Relaxed point defects in Sc2In2S (R-3m)

Each is one defect in a periodic cell, named by the atoms that it adds and removes. Nearby atoms may have rearranged, and its site needn't be the most stable one. Unless it was free, the lattice is the bulk crystal's, which may come from another functional.

One Sc vacancy (In20S10Sc19), relaxed in r2SCAN:
49
Lattice="8.815 -3.0536 0 -3.526 2.0357 -10.4863 3.526 10.1787 10.4863" pbc="T T T"
Sc 3.517 0.01 -9.039
In 5.294 0.909 -6.698
In 1.871 1.021 -6.659
In -0.094 3.996 -6.656
In 7.456 -2.269 -3.924
In 5.289 1.557 -3.943
In 1.973 0.951 -3.835
In -0.06 4.017 -3.827
In 3.247 4.098 -3.817
In 7.288 4.08 -3.81
In 1.734 7.007 -3.792
Sc 5.283 5.088 -1.553
Sc 3.513 2.038 -1.475
Sc 7.072 2.049 -1.479
Sc 0.021 2.057 -1.492
Sc 1.744 5.098 -1.462
Sc 0.005 8.131 -1.456
Sc 3.529 8.122 -1.472
Sc 7.022 8.129 -1.481
S 3.567 -0.026 -0.045
S 7.031 -0.005 -0.038
S 8.812 3.046 0.047
S 1.764 3.065 0.029
S 5.285 3.059 -0.008
S 3.542 6.093 0.019
S 7.027 6.1 0.01
S 1.772 9.166 0.015
S 5.275 9.187 -0.018
Sc 1.765 1.005 1.458
Sc 5.29 1.014 1.485
Sc 8.802 1.004 1.535
Sc 3.541 4.069 1.535
Sc 7.039 4.064 1.508
Sc 1.776 7.126 1.516
Sc 5.282 7.143 1.533
Sc 8.806 7.118 1.496
Sc 3.536 10.194 1.497
In 8.806 5.002 3.842
In 7.088 8.25 3.812
In 1.738 11.288 3.794
In 6.994 2.081 3.851
In 1.814 5.138 3.863
In 5.39 5.052 3.867
In 3.434 8.183 3.873
In 8.787 5.354 6.641
In 6.739 7.937 6.591
In 3.396 7.981 6.693
Sc 5.292 9.16 8.991
S 12.332 7.118 10.464
